Relaxed point defects in NbC (Fm-3m)

Each is one defect in a periodic cell, named by the atoms that it adds and removes. Nearby atoms may have rearranged, and its site needn't be the most stable one. Unless it was free, the lattice is the bulk crystal's, which may come from another functional.

O in place of one C atom (C26Nb27O), relaxed in r2SCAN:
54
Lattice="6.7226 0 -6.7226 -6.7226 -6.7226 0 0 6.7226 -6.7226" pbc="T T T"
Nb 0.019 0.017 -13.429
Nb 4.474 4.471 -13.43
Nb -0.017 -2.217 -11.203
Nb -2.214 -0.019 -11.203
C 0.015 0.013 -11.203
O 2.246 2.244 -11.203
C 4.476 4.474 -11.203
C -0.002 -2.232 -8.955
C -2.23 -0.004 -8.955
Nb 0.019 0.017 -8.976
C 2.246 0.013 -8.972
Nb 4.473 0.016 -8.975
C 0.015 2.244 -8.972
C 4.476 2.244 -8.972
Nb 0.019 4.471 -8.976
C 2.246 4.474 -8.972
Nb 4.474 4.471 -8.975
Nb -0.017 -4.48 -8.94
Nb 2.244 -2.217 -8.94
Nb -4.479 -0.019 -8.94
Nb -2.214 2.243 -8.94
Nb 2.245 2.243 -8.837
Nb -2.214 -4.48 -6.742
C 0.015 -4.479 -6.711
Nb 0.019 -2.252 -6.707
Nb -4.479 -2.217 -6.742
C -2.23 -2.232 -6.727
C 2.246 -2.249 -6.711
C -4.476 0.013 -6.711
Nb -2.249 0.016 -6.707
C -0.002 -0.004 -6.727
Nb 2.244 -0.019 -6.742
C 4.492 -0.004 -6.727
C -2.247 2.244 -6.711
Nb -0.017 2.243 -6.742
C 2.246 2.244 -6.719
C -0.002 4.49 -6.727
Nb -4.477 -4.479 -4.48
C -2.238 -4.479 -4.48
Nb -0.119 -4.479 -4.48
C -4.477 -2.24 -4.48
Nb -2.214 -2.217 -4.48
C 0.015 -2.249 -4.48
Nb 2.245 -2.114 -4.48
Nb -4.478 -0.121 -4.48
C -2.247 0.013 -4.48
Nb -0.017 -0.019 -4.48
C 2.246 0.005 -4.48
Nb -2.112 2.243 -4.48
C 0.007 2.244 -4.48
C -4.477 -4.479 -2.241
C -2.23 -2.232 -2.233
C -0.002 -0.004 -2.233
Nb -4.478 -4.479 -0.123

Si in place of one C atom (C26Nb27Si), relaxed in r2SCAN:
54
Lattice="6.7226 0 -6.7226 -6.7226 -6.7226 0 0 6.7226 -6.7226" pbc="T T T"
Nb -0.008 -2.22 -11.209
Nb -2.217 -0.011 -11.21
C 0.001 0 -11.2
Si 2.254 2.251 -11.197
C 4.485 4.483 -11.201
C 0.005 -2.245 -8.968
C -2.244 0.004 -8.968
C 2.249 0 -8.962
C 0.002 2.247 -8.962
C 4.485 2.246 -8.962
C 2.249 4.483 -8.962
Nb -0.007 -4.489 -8.945
Nb -2.215 -2.218 -8.942
Nb 2.234 -2.219 -8.943
Nb -4.489 -0.01 -8.944
Nb -0.007 -0.01 -8.942
Nb -2.216 2.234 -8.943
Nb 2.234 2.234 -8.8
Nb -2.217 -4.489 -6.735
C 0.001 -4.476 -6.723
Nb -4.489 -2.22 -6.735
C -2.244 -2.245 -6.719
Nb -0.007 -2.217 -6.735
C 2.249 -2.239 -6.723
C -4.473 0 -6.723
Nb -2.214 -0.01 -6.735
C 0.006 0.005 -6.718
Nb 2.233 -0.009 -6.734
C 4.478 0.004 -6.718
C -2.237 2.246 -6.723
Nb -0.007 2.234 -6.733
C 2.251 2.248 -6.674
C 0.006 4.476 -6.718
Nb -4.479 -4.481 -4.482
C -2.278 -4.475 -4.477
Nb -0.145 -4.489 -4.487
C -4.472 -2.281 -4.477
Nb -2.216 -2.219 -4.487
C 0.002 -2.239 -4.478
Nb 2.234 -2.075 -4.487
Nb -4.489 -0.148 -4.487
C -2.237 0 -4.478
Nb -0.006 -0.009 -4.487
C 2.251 0.05 -4.477
Nb -2.072 2.234 -4.487
C 0.052 2.248 -4.477
C -4.472 -4.475 -2.282
C -2.243 -2.244 -2.245
Nb -0.007 -2.218 -2.22
Nb -2.214 -0.01 -2.219
C 0.006 0.004 -2.246
Nb -4.489 -4.489 -0.151
Nb -2.214 -2.217 -0.012
Nb -0.007 -0.01 -0.012

N in place of one C atom (C26NNb27), relaxed in r2SCAN:
54
Lattice="6.7226 0 -6.7226 -6.7226 -6.7226 0 0 6.7226 -6.7226" pbc="T T T"
Nb -0.011 -2.219 -11.204
Nb -2.216 -0.014 -11.204
C 0.015 0.013 -11.202
N 2.247 2.244 -11.202
C 4.474 4.473 -11.202
Nb -2.229 -2.232 -8.956
C 0.007 -2.243 -8.966
C -2.241 0.005 -8.966
Nb 0.002 -0.001 -8.956
C 2.248 0.014 -8.973
C 0.015 2.244 -8.973
C 4.474 2.244 -8.973
C 2.248 4.473 -8.973
Nb -0.011 -4.481 -8.943
Nb 2.24 -2.22 -8.944
Nb -4.482 -0.014 -8.943
Nb -2.216 2.241 -8.944
Nb 2.242 2.242 -8.907
Nb -2.216 -4.482 -6.738
C 0.015 -4.478 -6.71
Nb -4.482 -2.22 -6.738
C -2.241 -2.242 -6.718
Nb 0.002 -2.232 -6.725
C 2.248 -2.25 -6.71
C -4.475 0.014 -6.71
Nb -2.229 -0.001 -6.725
C 0.007 0.006 -6.717
Nb 2.24 -0.015 -6.738
C 4.481 0.006 -6.718
C -2.249 2.244 -6.71
Nb -0.011 2.241 -6.739
C 2.248 2.244 -6.719
C 0.007 4.48 -6.717
Nb -4.479 -4.48 -4.481
C -2.239 -4.478 -4.48
Nb -0.046 -4.481 -4.481
C 0.015 -2.25 -4.479
C -4.475 -2.241 -4.48
Nb -2.216 -2.22 -4.481
Nb 2.241 -2.183 -4.481
Nb -4.481 -0.05 -4.481
C -2.249 0.013 -4.479
Nb -0.011 -0.015 -4.481
C 2.248 0.004 -4.48
Nb -2.179 2.242 -4.481
C 0.006 2.244 -4.48
C -4.475 -4.478 -2.242
C -2.241 -2.242 -2.243
Nb 0.002 -2.232 -2.234
Nb -2.229 -0.001 -2.234
C 0.007 0.006 -2.243
Nb -4.481 -4.481 -0.052
Nb -2.229 -2.232 -0.003
Nb 0.002 -0.001 -0.002

H in place of one C atom (C26HNb27), relaxed in r2SCAN:
54
Lattice="6.7226 0 -6.7226 -6.7226 -6.7226 0 0 6.7226 -6.7226" pbc="T T T"
Nb 0.017 0.015 -13.432
Nb 4.476 4.474 -13.433
Nb -0.023 -2.211 -11.203
Nb -2.208 -0.025 -11.203
C 0.009 0.007 -11.202
H 2.247 2.244 -11.202
C 4.481 4.479 -11.202
C 0.002 -2.236 -8.96
C -2.234 0 -8.96
Nb 0.016 0.014 -8.973
C 2.246 0.007 -8.966
Nb 4.476 0.013 -8.972
C 0.009 2.244 -8.966
C 4.481 2.244 -8.967
Nb 0.016 4.473 -8.973
C 2.246 4.48 -8.967
Nb 4.477 4.474 -8.972
Nb -0.023 -4.48 -8.934
Nb 2.243 -2.21 -8.934
Nb -4.479 -0.025 -8.934
Nb -2.208 2.242 -8.934
Nb 2.245 2.243 -8.888
Nb -2.208 -4.48 -6.748
C 0.009 -4.479 -6.716
Nb -4.479 -2.21 -6.749
C -2.234 -2.236 -6.723
Nb 0.016 -2.249 -6.709
C 2.246 -2.243 -6.716
C -4.477 0.007 -6.716
Nb -2.247 0.014 -6.71
C 0.002 0 -6.723
Nb 2.244 -0.025 -6.748
C 4.488 0 -6.723
C -2.241 2.244 -6.716
Nb -0.023 2.242 -6.748
C 2.246 2.244 -6.723
C 0.002 4.486 -6.723
Nb -4.477 -4.479 -4.48
C -2.234 -4.479 -4.48
Nb -0.07 -4.479 -4.48
C -4.477 -2.236 -4.48
Nb -2.208 -2.21 -4.481
C 0.009 -2.243 -4.48
Nb 2.245 -2.164 -4.48
Nb -4.478 -0.071 -4.48
C -2.241 0.007 -4.48
Nb -0.023 -0.024 -4.481
C 2.246 0.001 -4.48
Nb -2.162 2.243 -4.48
C 0.003 2.244 -4.48
C -4.477 -4.479 -2.237
C -2.234 -2.236 -2.237
C 0.002 0 -2.237
Nb -4.478 -4.479 -0.072

P in place of one C atom (C26Nb27P), relaxed in r2SCAN:
54
Lattice="6.7226 0 -6.7226 -6.7226 -6.7226 0 0 6.7226 -6.7226" pbc="T T T"
Nb -0.006 -2.22 -11.21
Nb -2.217 -0.01 -11.21
C 0.002 0.001 -11.2
P 2.256 2.253 -11.196
C 4.483 4.481 -11.201
C 0.005 -2.246 -8.969
C -2.245 0.003 -8.969
C 2.249 0.002 -8.964
C 0.003 2.247 -8.964
C 4.483 2.246 -8.965
C 2.249 4.481 -8.965
Nb -0.006 -4.489 -8.944
Nb -2.219 -2.222 -8.946
Nb 2.234 -2.218 -8.942
Nb -4.489 -0.009 -8.944
Nb -0.003 -0.006 -8.945
Nb -2.216 2.234 -8.942
Nb 2.231 2.231 -8.795
Nb -2.217 -4.489 -6.734
C 0.002 -4.476 -6.722
Nb -4.488 -2.219 -6.734
C -2.244 -2.246 -6.719
Nb -0.003 -2.221 -6.731
C 2.249 -2.241 -6.721
C -4.473 0.001 -6.722
Nb -2.218 -0.007 -6.731
C 0.006 0.005 -6.717
Nb 2.234 -0.008 -6.733
C 4.477 0.004 -6.718
C -2.239 2.246 -6.721
Nb -0.005 2.234 -6.732
C 2.252 2.249 -6.674
C 0.005 4.476 -6.718
Nb -4.478 -4.48 -4.481
C -2.275 -4.474 -4.476
Nb -0.147 -4.491 -4.489
C -4.471 -2.278 -4.476
Nb -2.216 -2.218 -4.487
C 0.003 -2.241 -4.478
Nb 2.231 -2.07 -4.489
Nb -4.491 -0.15 -4.489
C -2.239 0.002 -4.478
Nb -0.005 -0.007 -4.487
C 2.253 0.05 -4.476
Nb -2.067 2.231 -4.489
C 0.053 2.249 -4.476
C -4.471 -4.474 -2.28
C -2.243 -2.245 -2.245
Nb -0.003 -2.221 -2.223
Nb -2.218 -0.006 -2.223
C 0.005 0.004 -2.247
Nb -4.491 -4.491 -0.153
Nb -2.219 -2.221 -0.009
Nb -0.004 -0.007 -0.009

B in place of one C atom (BC26Nb27), relaxed in r2SCAN:
54
Lattice="6.7226 0 -6.7226 -6.7226 -6.7226 0 0 6.7226 -6.7226" pbc="T T T"
Nb 0.013 0.013 -13.432
Nb 4.469 4.469 -13.432
C -0.01 -0.01 -11.204
B 2.241 2.241 -11.204
C 4.492 4.492 -11.204
C -0.008 -2.233 -8.955
C -2.233 -0.008 -8.955
Nb 0.013 0.013 -8.977
C 2.241 -0.01 -8.953
Nb 4.469 0.013 -8.977
C -0.01 2.241 -8.953
Nb 2.241 2.241 -8.956
C 4.492 2.241 -8.953
Nb 0.013 4.469 -8.977
C 2.241 4.492 -8.953
Nb 4.469 4.469 -8.977
C -0.01 -4.482 -6.733
Nb 0.013 -2.254 -6.71
C -2.233 -2.233 -6.731
C 2.241 -2.231 -6.733
C -4.482 -0.01 -6.733
Nb -2.254 0.013 -6.71
C -0.008 -0.008 -6.731
Nb 2.241 0.012 -6.711
C 4.49 -0.008 -6.731
C -2.231 2.241 -6.733
Nb 0.012 2.241 -6.711
C 2.241 2.241 -6.723
Nb 4.47 2.241 -6.711
C -0.008 4.49 -6.731
Nb 2.241 4.47 -6.711
C -2.24 -4.482 -4.482
Nb -0.007 -4.482 -4.482
Nb -2.253 -2.253 -4.482
C -4.482 -2.24 -4.482
C -0.01 -2.231 -4.482
Nb 2.241 -2.234 -4.482
Nb -4.482 -0.007 -4.482
C -2.231 -0.01 -4.482
Nb 0.012 0.012 -4.482
C 2.241 0 -4.482
Nb 4.47 0.012 -4.482
Nb -2.234 2.241 -4.482
C 0 2.241 -4.482
Nb 2.241 2.241 -4.482
Nb 0.012 4.47 -4.482
Nb -2.253 -4.482 -2.253
Nb -4.482 -2.253 -2.253
Nb 2.241 0.012 -2.253
Nb 0.012 2.241 -2.253
C -4.482 -4.482 -2.24
C -2.233 -2.233 -2.233
C -0.008 -0.008 -2.233
Nb -4.482 -4.482 -0.007
